Relaxed structures from a DFT study of these cases:
- tetrakis(dimethylamido)hafnium adsorbed on a full inhibitor layer of (dimethylamino)trimethylsilane (bound by SiMe3(NMe2) → SiC5H14N* + ½ H2; 2.0 per nm²) on bare W(110)
- the reaction Hf(NMe2)4 → C8H23HfN4* + H* (by C-H scission; Hf(NMe2)4 = tetrakis(dimethylamido)hafnium) at a full inhibitor layer of (dimethylamino)trimethylsilane (bound by SiMe3(NMe2) → SiC5H14N* + ½ H2; 2.0 per nm²) on bare W(110)
- the reaction Hf(NMe2)4 → Hf(NMe2)3* + NMe2* (Hf(NMe2)4 = tetrakis(dimethylamido)hafnium) at a full inhibitor layer of (dimethylamino)trimethylsilane (bound by SiMe3(NMe2) → SiC5H14N* + ½ H2; 2.0 per nm²) on bare W(110)
- the reaction [C5H14NSi]* + Hf(NMe2)4 → NMe2* + [C5H14NSi]Hf(NMe2)3* (Hf(NMe2)4 = tetrakis(dimethylamido)hafnium) at a full inhibitor layer of (dimethylamino)trimethylsilane (bound by SiMe3(NMe2) → SiC5H14N* + ½ H2; 2.0 per nm²) on bare W(110)
- tetrakis(dimethylamido)hafnium adsorbed on a full inhibitor layer of (dimethylamino)trimethylsilane (bound by SiMe3(NMe2) → SiC5H14N* + ½ H2; 2.0 per nm²), less one molecule per cell, on bare W(110)
- the reaction Hf(NMe2)4 → C8H23HfN4* + H* (by C-H scission; Hf(NMe2)4 = tetrakis(dimethylamido)hafnium) at a full inhibitor layer of (dimethylamino)trimethylsilane (bound by SiMe3(NMe2) → SiC5H14N* + ½ H2; 2.0 per nm²), less one molecule per cell, on bare W(110)

They can include metastable forms and reference structures, such as a clean host or a free molecule. Learned potentials proposed many of the starting structures, and made any amorphous part.

A slab (C23H66HfN7Si3W84), relaxed in r2SCAN+rVV10 with the first 42 atoms held:
184
Lattice="12.9382 0 0 -5.9863 11.47 0 0 0 30" pbc="T T F"
W 3.862 0.273 6
W 11.586 0.819 6
W 6.373 1.365 6
W 1.159 1.912 6
W 8.883 2.458 6
W 3.669 3.004 6
W -1.545 3.55 6
W 6.179 4.096 6
W 0.965 4.643 6
W 8.69 5.189 6
W 3.476 5.735 6
W -1.738 6.281 6
W 5.986 6.827 6
W 0.772 7.374 6
W 8.497 7.92 6
W 3.283 8.466 6
W -1.931 9.012 6
W 5.793 9.558 6
W 0.579 10.104 6
W -4.635 10.651 6
W 3.09 11.197 6
W 0 0 8.235
W 7.724 0.546 8.235
W 2.51 1.092 8.235
W 10.235 1.639 8.235
W 5.021 2.185 8.235
W -0.193 2.731 8.235
W 7.531 3.277 8.235
W 2.317 3.823 8.235
W 10.042 4.37 8.235
W 4.828 4.916 8.235
W -0.386 5.462 8.235
W 7.338 6.008 8.235
W 2.124 6.554 8.235
W -3.09 7.101 8.235
W 4.635 7.647 8.235
W -0.579 8.193 8.235
W 7.145 8.739 8.235
W 1.931 9.285 8.235
W -3.283 9.832 8.235
W 4.441 10.378 8.235
W -0.772 10.924 8.235
W 5.805 9.546 10.442
W 3.87 0.27 10.472
W 11.588 0.825 10.47
W 6.37 1.379 10.465
W 1.167 1.918 10.479
W 8.884 2.459 10.487
W 3.666 2.987 10.475
W -1.543 3.55 10.462
W 6.182 4.112 10.474
W 0.956 4.638 10.477
W 8.683 5.183 10.487
W 3.47 5.724 10.466
W -1.745 6.264 10.481
W 5.978 6.828 10.468
W 0.777 7.387 10.478
W 8.488 7.905 10.474
W 3.281 8.471 10.477
W -1.934 9.014 10.464
W 0.585 10.111 10.487
W -4.624 10.668 10.474
W 3.075 11.188 10.472
W 0.029 0.026 12.608
W 10.283 1.653 12.614
W 5.066 2.176 12.608
W 4.782 4.917 12.611
W -0.414 5.48 12.625
W 2.112 6.575 12.624
W -3.116 7.086 12.628
W 4.592 7.669 12.601
W -0.594 8.189 12.62
W 7.132 8.768 12.6
W -3.274 9.812 12.611
W 4.436 10.351 12.612
W -0.738 10.916 12.609
W 7.772 0.516 12.675
W 2.528 1.073 12.747
W -0.175 2.711 12.695
W 7.556 3.259 12.665
W 2.287 3.86 12.651
W 9.992 4.381 12.725
W 7.296 6.056 12.733
W 1.881 9.244 12.806
C 9.446 0.261 14.304
H 4.29 10.902 14.475
C 0.807 3.457 14.593
H 10.011 1.129 14.746
H 7.899 3.298 14.715
C 8.93 3.793 14.65
H 1.844 3.945 14.673
N 2.58 1.165 15.134
H 4.646 1.563 15.075
H 0.21 4.238 15.094
N 7.157 6.086 15.114
H -2.815 7.307 15.127
H 9.533 3.053 15.192
H 5.063 5.79 15.157
H 7.875 8.082 15.238
N 1.845 9.379 15.195
H 6.494 11.466 15.183
H 6.113 7.91 15.33
H 0.063 8.248 15.319
H 3.652 2.989 15.399
H 6.016 4.305 15.352
H 2.295 7.326 15.386
H -0.181 9.996 15.387
H -4.111 10.645 15.357
H -2.352 10.826 15.395
H 3.702 8.393 15.482
H 6.351 0.894 15.572
C 3.758 1.925 15.612
C 5.967 5.362 15.619
C 7.065 7.468 15.642
Si 1.063 1.984 15.711
Si 8.667 5.284 15.72
C 0.468 9.186 15.718
Si 2.444 11.027 15.708
C -3.296 11.276 15.717
C 2.659 8.281 15.779
C -2.938 6.57 15.934
C -0.282 0.719 15.989
H -1.974 6.069 16.039
H 11.717 1.256 16.145
C 7.08 0.666 16.344
H 0.141 6.52 16.518
H 7.552 1.608 16.642
H 3.919 1.771 16.687
H 5.883 5.463 16.707
H 7.114 7.476 16.741
H 0.477 9.127 16.817
H -3.314 11.316 16.817
H -0.066 0.157 16.905
H -3.135 7.128 16.857
H 2.575 8.266 16.874
H 4.503 10.227 16.914
H 6.581 0.245 17.22
C 3.59 10.768 17.174
H 1.499 5.672 17.26
C 0.481 6.026 17.438
C 1.419 2.571 17.47
H 2.126 3.399 17.516
H 7.607 3.895 17.543
C 8.343 4.699 17.487
H 9.872 0.278 17.561
H -0.164 5.145 17.586
H 4.891 7.389 17.618
H 0.485 2.909 17.929
H 9.283 4.313 17.897
H 3.96 4.999 18.017
H 3.09 10.228 17.985
H 1.804 1.758 18.094
H 8.014 5.506 18.148
H -1.306 8.016 18.126
N 0.443 6.901 18.584
C 4.753 7.508 18.702
C -0.893 7.358 18.905
H 4.606 8.573 18.894
H -1.594 6.519 19.033
C 3.855 5.312 19.068
N 3.632 6.737 19.187
H 5.695 7.202 19.186
H 0.241 10.183 19.322
H 1.587 11.326 19.446
H 3.016 4.749 19.492
H 4.766 4.993 19.598
H -0.893 7.925 19.847
Hf 1.863 7.413 19.93
C 1.057 10.515 19.969
N 1.94 9.415 20.275
H 0.65 4.72 20.577
H 3.697 10.567 20.568
H 0.615 10.951 20.877
C 3.068 9.828 21.087
H 3.713 8.97 21.324
C 0.829 5.046 21.606
N 1.388 6.381 21.632
H 2.752 10.271 22.043
H 1.499 4.309 22.078
H -0.133 4.996 22.14
C 1.598 6.838 22.987
H 2.002 7.854 22.998
H 2.303 6.194 23.535
H 0.66 6.853 23.563

A slab (C23H66HfN7Si3W84), relaxed in r2SCAN+rVV10 with the first 42 atoms held:
184
Lattice="12.9382 0 0 -5.9863 11.47 0 0 0 30" pbc="T T F"
W 3.862 0.273 6
W 11.586 0.819 6
W 6.373 1.365 6
W 1.159 1.912 6
W 8.883 2.458 6
W 3.669 3.004 6
W -1.545 3.55 6
W 6.179 4.096 6
W 0.965 4.643 6
W 8.69 5.189 6
W 3.476 5.735 6
W -1.738 6.281 6
W 5.986 6.827 6
W 0.772 7.374 6
W 8.497 7.92 6
W 3.283 8.466 6
W -1.931 9.012 6
W 5.793 9.558 6
W 0.579 10.104 6
W -4.635 10.651 6
W 3.09 11.197 6
W 0 0 8.235
W 7.724 0.546 8.235
W 2.51 1.092 8.235
W 10.235 1.639 8.235
W 5.021 2.185 8.235
W -0.193 2.731 8.235
W 7.531 3.277 8.235
W 2.317 3.823 8.235
W 10.042 4.37 8.235
W 4.828 4.916 8.235
W -0.386 5.462 8.235
W 7.338 6.008 8.235
W 2.124 6.554 8.235
W -3.09 7.101 8.235
W 4.635 7.647 8.235
W -0.579 8.193 8.235
W 7.145 8.739 8.235
W 1.931 9.285 8.235
W -3.283 9.832 8.235
W 4.441 10.378 8.235
W -0.772 10.924 8.235
W 5.805 9.546 10.444
W 3.866 0.269 10.477
W 11.584 0.821 10.466
W 6.366 1.378 10.464
W 1.169 1.917 10.477
W 8.882 2.458 10.484
W 3.67 2.985 10.466
W -1.54 3.554 10.465
W 6.185 4.115 10.472
W 0.957 4.643 10.471
W 8.685 5.183 10.489
W 3.475 5.728 10.459
W -1.744 6.266 10.481
W 5.983 6.831 10.469
W 0.773 7.385 10.482
W 8.49 7.906 10.478
W 3.282 8.472 10.476
W -1.932 9.015 10.468
W 0.581 10.109 10.488
W -4.622 10.669 10.479
W 3.07 11.185 10.472
W 0.026 0.03 12.609
W 10.268 1.647 12.609
W 5.055 2.178 12.6
W 2.302 3.871 12.614
W 4.792 4.926 12.604
W 2.133 6.59 12.618
W -3.102 7.081 12.621
W 4.601 7.67 12.605
W -0.588 8.179 12.624
W 7.135 8.769 12.606
W -3.274 9.823 12.618
W 4.438 10.354 12.614
W -0.752 10.919 12.624
W 7.76 0.509 12.667
W -0.194 2.704 12.661
W 7.549 3.258 12.661
W 9.988 4.376 12.727
W -0.397 5.454 12.659
W 7.308 6.058 12.742
W 2.503 1.096 12.775
W 1.883 9.236 12.815
C 9.403 0.268 14.298
C 0.711 3.706 14.444
H 4.218 10.895 14.497
C 8.929 3.76 14.641
H 1.786 4.128 14.554
H 7.878 3.303 14.703
H 9.963 1.123 14.762
H 0.166 4.543 14.938
N 7.219 6.097 15.142
N 2.456 1.389 15.168
H 4.539 1.734 15.176
H 9.505 2.998 15.182
H 5.117 5.882 15.201
H -2.702 7.222 15.198
N 1.916 9.335 15.198
H 12.328 0.278 15.326
H 6.258 7.967 15.339
H 8.026 8.058 15.272
H 3.574 3.194 15.367
H 6.009 4.363 15.399
H 2.644 7.366 15.409
H 3.898 8.61 15.448
H -0.191 9.603 15.384
H 5.963 0.389 15.486
H 0.371 7.933 15.503
H -4.293 10.902 15.48
C 3.64 2.143 15.649
H -2.536 11.043 15.573
Si 0.932 2.274 15.65
Si 8.705 5.241 15.734
C 6.004 5.423 15.662
C 7.186 7.483 15.666
Si 2.322 11.052 15.664
C 2.508 0.062 15.834
C 2.885 8.37 15.778
C 0.599 8.967 15.782
H -1.899 5.907 16.024
C -2.841 6.461 15.976
C -0.425 1.06 16.067
C 6.787 0.52 16.184
H 7.02 1.589 16.204
H 11.584 1.626 16.184
H 3.747 2.054 16.738
H 5.932 5.534 16.752
H 7.219 7.49 16.765
H 2.453 0.172 16.928
H -2.985 6.979 16.931
H 2.832 8.374 16.875
H 0.629 9.042 16.88
H -0.202 0.59 17.031
H 4.39 10.587 17.018
H 6.476 0.212 17.187
C 3.399 11.007 17.204
C 1.271 3.088 17.32
H 1.981 3.913 17.25
H 9.523 0.57 17.544
H 7.628 3.824 17.532
C 8.381 4.614 17.488
H 3.513 5.79 17.621
H -0.712 7.193 17.62
H 4.983 7.883 17.634
H 0.328 3.5 17.692
H 0.878 6.429 17.679
H 9.318 4.196 17.873
H 2.936 10.45 18.026
H 1.634 2.383 18.073
H 8.081 5.41 18.177
C -0.023 6.633 18.264
H -0.507 5.669 18.49
C 3.547 5.877 18.719
C 4.886 7.871 18.729
H 4.393 5.268 19.074
H 2.63 5.412 19.105
H 5.761 7.332 19.125
H 4.939 8.906 19.075
N 3.652 7.256 19.151
H 7.392 0.239 19.453
N 0.288 7.369 19.468
H 0.18 10.438 19.614
H -1.622 8.258 19.683
C 1.025 10.916 20.115
C -0.906 7.637 20.245
Hf 2.082 7.92 20.252
N 2.048 9.943 20.419
H 3.709 11.259 20.365
H -1.429 6.712 20.532
C 3.209 10.548 21.041
H 0.65 11.412 21.024
H -0.662 8.178 21.166
H 3.945 9.783 21.317
H 3.563 5.61 21.684
H 2.945 11.09 21.961
N 2.281 7.204 22.16
C 3.036 6.032 22.544
H 2.39 5.244 22.96
H 1.056 8.691 22.997
H 3.791 6.267 23.31
C 1.58 7.777 23.289
H 0.837 7.083 23.713
H 2.274 8.042 24.102

A slab (C15H42N3Si3W84), relaxed in r2SCAN+rVV10 with the first 42 atoms held:
147
Lattice="12.9382 0 0 -5.9863 11.47 0 0 0 25" pbc="T T F"
W 3.862 0.273 6
W 11.586 0.819 6
W 6.373 1.365 6
W 1.159 1.912 6
W 8.883 2.458 6
W 3.669 3.004 6
W -1.545 3.55 6
W 6.179 4.096 6
W 0.965 4.643 6
W 8.69 5.189 6
W 3.476 5.735 6
W -1.738 6.281 6
W 5.986 6.827 6
W 0.772 7.374 6
W 8.497 7.92 6
W 3.283 8.466 6
W -1.931 9.012 6
W 5.793 9.558 6
W 0.579 10.104 6
W -4.635 10.651 6
W 3.09 11.197 6
W 0 0 8.235
W 7.724 0.546 8.235
W 2.51 1.092 8.235
W 10.235 1.639 8.235
W 5.021 2.185 8.235
W -0.193 2.731 8.235
W 7.531 3.277 8.235
W 2.317 3.823 8.235
W 10.042 4.37 8.235
W 4.828 4.916 8.235
W -0.386 5.462 8.235
W 7.338 6.008 8.235
W 2.124 6.554 8.235
W -3.09 7.101 8.235
W 4.635 7.647 8.235
W -0.579 8.193 8.235
W 7.145 8.739 8.235
W 1.931 9.285 8.235
W -3.283 9.832 8.235
W 4.441 10.378 8.235
W -0.772 10.924 8.235
W 3.877 0.266 10.459
W 11.588 0.822 10.488
W 6.368 1.379 10.453
W 1.161 1.908 10.474
W 8.886 2.456 10.488
W 3.671 2.997 10.466
W -1.55 3.558 10.456
W 6.187 4.115 10.473
W 0.953 4.64 10.47
W 8.685 5.184 10.488
W 3.471 5.731 10.467
W -1.745 6.269 10.473
W 5.98 6.829 10.472
W 0.777 7.386 10.482
W 8.489 7.907 10.478
W 3.281 8.469 10.48
W -1.935 9.014 10.47
W 5.808 9.56 10.453
W 0.584 10.106 10.487
W -4.626 10.663 10.479
W 3.077 11.185 10.473
W 7.754 0.506 12.649
W 10.253 1.625 12.631
W 5.039 2.188 12.607
W 2.348 3.873 12.626
W 4.812 4.917 12.618
W -0.384 5.431 12.631
W 2.123 6.543 12.625
W -3.1 7.081 12.62
W 4.604 7.67 12.606
W -0.599 8.183 12.623
W 7.143 8.772 12.603
W -3.287 9.816 12.628
W 4.435 10.368 12.623
W -0.775 10.923 12.613
W 0.031 0.011 12.711
W 2.517 1.12 12.658
W -0.178 2.726 12.655
W 7.552 3.252 12.656
W 10.005 4.365 12.72
W 7.31 6.041 12.747
W 1.874 9.222 12.807
C 9.318 0.253 14.339
C 0.806 1.309 14.375
H 1.942 1.515 14.536
H 4.037 10.826 14.549
H 0.404 2.381 14.56
C 8.978 3.725 14.626
H 7.945 3.231 14.691
H 9.882 1.064 14.859
H 5.093 5.632 15.12
N 7.182 5.971 15.14
H 5.558 0.212 15.193
H 9.583 2.98 15.159
H -2.809 7.235 15.199
N 1.854 9.311 15.182
H 7.855 7.97 15.307
H -0.276 9.306 15.302
H 6.064 4.168 15.361
H 6.098 7.755 15.392
H 2.829 7.462 15.469
H 0.498 7.73 15.522
H 3.912 8.855 15.49
C 5.992 5.225 15.615
H 6.661 9.867 15.576
Si 2.025 11.083 15.57
Si 8.706 5.186 15.74
C 7.059 7.334 15.699
C 0.579 8.796 15.75
H -2.682 10.433 15.708
C 2.931 8.498 15.806
C 6.354 0.412 15.913
H 6.485 1.499 15.922
H -1.927 5.967 16.033
C -2.898 6.471 15.983
H 3.69 1.48 16.117
Si 0.546 0.657 16.16
H 5.39 10.915 16.165
C 6.426 10.619 16.326
H -1.198 2.334 16.566
H -4.032 9.679 16.572
C -3.277 10.464 16.636
H 5.86 5.336 16.699
H 7.103 7.323 16.799
H 0.556 8.932 16.841
H 6.019 0.101 16.909
N 2.085 0.286 16.857
H -3.065 6.992 16.933
H 2.858 8.534 16.899
C 3.07 1.342 17.015
C -0.265 2.073 17.077
H 0.347 2.977 17.094
H 2.585 2.295 17.237
H 6.513 10.192 17.33
C 2.818 11.23 17.276
H 3.79 10.752 17.381
H 8.931 0.824 17.503
H 7.668 3.701 17.487
C 8.38 4.528 17.476
H -2.608 10.219 17.472
H 3.743 1.103 17.848
H 9.326 4.154 17.879
H 2.153 10.82 18.043
H -0.505 1.796 18.105
H 8.022 5.297 18.166

A slab (C23H66HfN7Si3W84), relaxed in r2SCAN+rVV10 with the first 42 atoms held:
184
Lattice="12.9382 0 0 -5.9863 11.47 0 0 0 30" pbc="T T F"
W 3.862 0.273 6
W 11.586 0.819 6
W 6.373 1.365 6
W 1.159 1.912 6
W 8.883 2.458 6
W 3.669 3.004 6
W -1.545 3.55 6
W 6.179 4.096 6
W 0.965 4.643 6
W 8.69 5.189 6
W 3.476 5.735 6
W -1.738 6.281 6
W 5.986 6.827 6
W 0.772 7.374 6
W 8.497 7.92 6
W 3.283 8.466 6
W -1.931 9.012 6
W 5.793 9.558 6
W 0.579 10.104 6
W -4.635 10.651 6
W 3.09 11.197 6
W 0 0 8.235
W 7.724 0.546 8.235
W 2.51 1.092 8.235
W 10.235 1.639 8.235
W 5.021 2.185 8.235
W -0.193 2.731 8.235
W 7.531 3.277 8.235
W 2.317 3.823 8.235
W 10.042 4.37 8.235
W 4.828 4.916 8.235
W -0.386 5.462 8.235
W 7.338 6.008 8.235
W 2.124 6.554 8.235
W -3.09 7.101 8.235
W 4.635 7.647 8.235
W -0.579 8.193 8.235
W 7.145 8.739 8.235
W 1.931 9.285 8.235
W -3.283 9.832 8.235
W 4.441 10.378 8.235
W -0.772 10.924 8.235
W 3.863 0.272 10.479
W 11.59 0.817 10.473
W 6.364 1.379 10.458
W 1.172 1.911 10.508
W 8.882 2.468 10.478
W 3.657 2.993 10.479
W -1.537 3.557 10.457
W 6.183 4.113 10.479
W 0.956 4.628 10.483
W 8.684 5.187 10.482
W 3.463 5.715 10.484
W -1.742 6.266 10.467
W 5.979 6.832 10.468
W 0.779 7.381 10.481
W 8.49 7.909 10.475
W 3.28 8.469 10.479
W -1.93 9.01 10.458
W 5.812 9.559 10.453
W 0.583 10.105 10.481
W -4.623 10.654 10.466
W 3.074 11.184 10.46
W 10.219 1.661 12.558
W 5.079 2.165 12.611
W 4.825 4.884 12.602
W -0.404 5.431 12.619
W 2.103 6.546 12.635
W -3.102 7.088 12.611
W 4.608 7.69 12.614
W -0.589 8.176 12.6
W 7.119 8.774 12.603
W -3.292 9.809 12.611
W 4.413 10.354 12.618
W -0.723 10.911 12.595
W 12.918 0.027 12.695
W 7.756 0.509 12.659
W 2.572 1.082 12.705
W -0.191 2.729 12.662
W 7.559 3.263 12.663
W 9.998 4.383 12.719
W 7.323 6.052 12.731
W 2.311 3.821 12.842
W 1.874 9.239 12.8
H 3.796 6.408 13.698
C 9.403 0.29 14.276
H 4.274 10.96 14.47
C -0.272 1.25 14.595
H 9.9 1.185 14.724
H -0.1 2.371 14.704
H 2.157 3.164 14.653
H 7.965 3.293 14.721
C 9.003 3.771 14.654
H -3.706 9.87 14.821
H -2.002 10.457 14.914
H 11.674 1.111 15.042
C 2.669 4.23 14.965
H 0.64 6.038 15.01
N 7.254 6.064 15.127
H 9.603 3.028 15.196
H -2.715 7.278 15.17
N 1.892 9.4 15.218
N 2.529 0.445 15.346
H 3.673 3.937 15.281
H 5.165 5.82 15.264
H 6.219 7.881 15.331
H 7.982 8.045 15.281
H 6.083 4.303 15.372
H 0.209 8.135 15.426
C -2.994 10.529 15.368
H 6.208 0.823 15.48
H 4.394 1.399 15.483
H 2.514 7.395 15.474
H 3.83 8.566 15.459
H -0.16 9.861 15.451
H -0.052 4.535 15.638
Si 8.761 5.258 15.728
C 6.075 5.356 15.661
C 7.163 7.435 15.663
Si 2.381 11.089 15.677
C 2.81 8.392 15.807
C 0.552 9.111 15.783
Si 0.839 0.618 15.924
C 0.685 5.324 15.862
H 6.579 9.934 15.875
H -1.869 6.024 16.05
C -2.831 6.536 15.971
C 3.507 1.24 16.102
N 2.026 4.819 16.057
C 6.956 0.679 16.255
H 3.102 2.208 16.375
H -2.929 10.113 16.387
H 7.372 1.664 16.495
C 7.127 10.492 16.636
H 6.058 5.446 16.752
H 0.342 5.874 16.758
H 7.182 7.436 16.764
H -3.012 7.073 16.91
H 2.77 8.419 16.899
H 0.587 9.095 16.884
H 3.805 0.724 17.026
H 1.04 2.842 16.978
H 4.377 10.353 17.023
H -5.04 9.845 17.054
H 6.496 0.274 17.161
C 3.512 10.997 17.176
C 0.787 1.842 17.342
H 9.865 0.538 17.388
H 4.858 4.011 17.423
H 6.438 10.741 17.446
H 7.688 3.847 17.524
C 8.429 4.648 17.488
H -0.242 1.879 17.713
H -1.078 4.348 17.802
H 9.362 4.242 17.891
H 5.064 2.387 18.058
H 2.985 10.65 18.069
H 1.443 1.597 18.179
Hf 2.18 4.882 18.154
H 8.106 5.441 18.169
C 4.789 3.415 18.338
H 4.541 7.958 18.253
H 4.93 6.237 18.358
N 2.918 6.692 18.772
C 4.324 7.029 18.805
N 3.453 3.483 18.887
C -0.944 4.529 18.869
H 5.555 3.784 19.037
H 2.253 8.693 18.963
H -1.56 5.4 19.144
N 0.447 4.736 19.187
H -1.353 3.66 19.407
H 1.063 7.458 19.393
C 2.126 7.706 19.433
H 3.486 1.535 19.69
H 4.684 7.173 19.837
C 3.284 2.573 19.996
H 2.263 2.613 20.38
H 2.41 7.823 20.491
C 0.656 4.902 20.615
H 3.97 2.804 20.825
H 1.716 5.074 20.839
H 0.098 5.763 21.012
H 0.339 4.011 21.178

A slab (C23H66HfN7Si3W84), relaxed in r2SCAN+rVV10 with the first 42 atoms held:
184
Lattice="12.9382 0 0 -5.9863 11.47 0 0 0 30" pbc="T T F"
W 3.862 0.273 6
W 11.586 0.819 6
W 6.373 1.365 6
W 1.159 1.912 6
W 8.883 2.458 6
W 3.669 3.004 6
W -1.545 3.55 6
W 6.179 4.096 6
W 0.965 4.643 6
W 8.69 5.189 6
W 3.476 5.735 6
W -1.738 6.281 6
W 5.986 6.827 6
W 0.772 7.374 6
W 8.497 7.92 6
W 3.283 8.466 6
W -1.931 9.012 6
W 5.793 9.558 6
W 0.579 10.104 6
W -4.635 10.651 6
W 3.09 11.197 6
W 0 0 8.235
W 7.724 0.546 8.235
W 2.51 1.092 8.235
W 10.235 1.639 8.235
W 5.021 2.185 8.235
W -0.193 2.731 8.235
W 7.531 3.277 8.235
W 2.317 3.823 8.235
W 10.042 4.37 8.235
W 4.828 4.916 8.235
W -0.386 5.462 8.235
W 7.338 6.008 8.235
W 2.124 6.554 8.235
W -3.09 7.101 8.235
W 4.635 7.647 8.235
W -0.579 8.193 8.235
W 7.145 8.739 8.235
W 1.931 9.285 8.235
W -3.283 9.832 8.235
W 4.441 10.378 8.235
W -0.772 10.924 8.235
W -1.536 3.561 10.449
W 5.812 9.565 10.449
W 3.864 0.269 10.475
W 11.586 0.82 10.47
W 6.364 1.375 10.458
W 1.165 1.904 10.496
W 8.877 2.469 10.476
W 3.658 2.984 10.474
W 6.182 4.112 10.47
W 0.959 4.644 10.491
W 8.686 5.189 10.48
W 3.467 5.725 10.481
W -1.742 6.266 10.475
W 5.98 6.836 10.461
W 0.779 7.382 10.494
W 8.492 7.91 10.471
W 3.266 8.46 10.494
W -1.93 9.011 10.461
W 0.584 10.099 10.483
W -4.62 10.66 10.472
W 3.071 11.182 10.46
W 10.217 1.67 12.543
W 5.068 2.16 12.605
W 4.85 4.866 12.574
W -0.44 5.423 12.636
W -3.111 7.103 12.612
W 4.616 7.696 12.591
W -0.572 8.171 12.614
W 7.122 8.777 12.603
W -3.288 9.807 12.601
W 4.416 10.368 12.616
W -0.73 10.898 12.601
W -0.009 0.026 12.706
W 7.749 0.51 12.658
W -0.2 2.712 12.661
W 7.552 3.267 12.666
W 2.265 3.784 12.7
W 9.971 4.384 12.73
W 7.326 6.058 12.718
W 2.565 1.081 12.759
W 2.114 6.483 12.78
W 1.89 9.21 12.822
H 3.895 6.364 13.629
C 9.396 0.332 14.269
H 4.254 11 14.477
C -0.251 1.276 14.594
H 2.215 4.013 14.598
H 9.901 1.228 14.708
H -0.109 2.402 14.689
H 7.959 3.251 14.714
C 8.967 3.805 14.675
C 2.197 5.193 14.784
H -0.351 6.116 14.837
H 11.716 1.099 15.075
H 5.061 5.888 15.117
N 7.147 6.071 15.087
H -3.234 10.084 15.101
H -1.666 10.924 15.11
N 2.656 0.742 15.217
H 9.595 3.082 15.216
H 3.202 5.328 15.189
H 6.125 7.904 15.193
H 7.891 8.044 15.242
N 2.026 9.414 15.23
H 4.429 1.891 15.302
H 5.918 4.338 15.284
H -0.51 4.385 15.319
H 6.034 0.605 15.406
H -2.527 6.959 15.441
H 4.064 8.857 15.443
H -0.085 9.513 15.394
H 2.906 7.524 15.51
C -2.674 10.929 15.529
C -0.087 5.354 15.63
C 5.928 5.394 15.565
C 7.042 7.454 15.59
H 0.617 7.904 15.619
Si 2.342 11.147 15.659
C 3.485 1.796 15.848
H 2.984 2.759 15.812
Si 8.584 5.227 15.8
C 3.087 8.553 15.821
C 0.746 8.965 15.834
H 6.94 9.952 15.759
Si 0.961 0.735 15.869
N 1.315 5.354 15.909
C 6.798 0.596 16.177
C -3.096 6.527 16.27
H 7.083 1.637 16.361
H -0.658 5.689 16.511
H 5.858 5.493 16.649
C 7.389 10.547 16.554
H -2.599 10.769 16.617
H 6.997 7.483 16.69
H -3.606 7.337 16.798
H 3.707 1.543 16.895
H 1.041 2.959 16.936
H 3.064 8.607 16.913
H 0.761 9.103 16.921
H -2.402 6.089 16.988
H -4.755 9.968 17.027
H 6.399 0.183 17.109
H 4.392 10.738 17.076
C 3.426 11.232 17.198
C 0.872 1.939 17.297
H 3.915 5.436 17.313
H 6.624 10.734 17.314
H 9.6 0.821 17.409
H 7.212 3.804 17.369
C 8.047 4.501 17.463
H 4.543 3.805 17.553
H -1.621 3.921 17.603
H -0.14 1.89 17.707
H 8.885 3.936 17.877
Hf 1.348 5.396 18.004
H 1.573 1.747 18.11
C 4.105 4.668 18.078
H 2.934 10.809 18.078
H 7.773 5.26 18.202
C -1.533 4.091 18.679
N 2.881 4.338 18.761
H 4.874 5.075 18.754
N 1.65 7.26 18.835
H -0.403 7.738 18.805
H -2.392 4.696 19.003
N -0.288 4.735 19.006
H 0.67 9.131 19.018
H 3.735 7.141 19.099
H 11.312 3.112 19.176
H 3.082 8.779 19.193
C 0.531 8.067 19.272
H 3.49 2.424 19.4
C 2.877 7.725 19.439
C 3.057 3.356 19.798
H 2.099 3.111 20.258
C -0.175 4.936 20.443
H 0.392 8.022 20.365
H 2.845 7.659 20.54
H 3.737 3.715 20.585
H 0.773 5.422 20.699
H -0.987 5.57 20.828
H -0.217 3.98 20.986
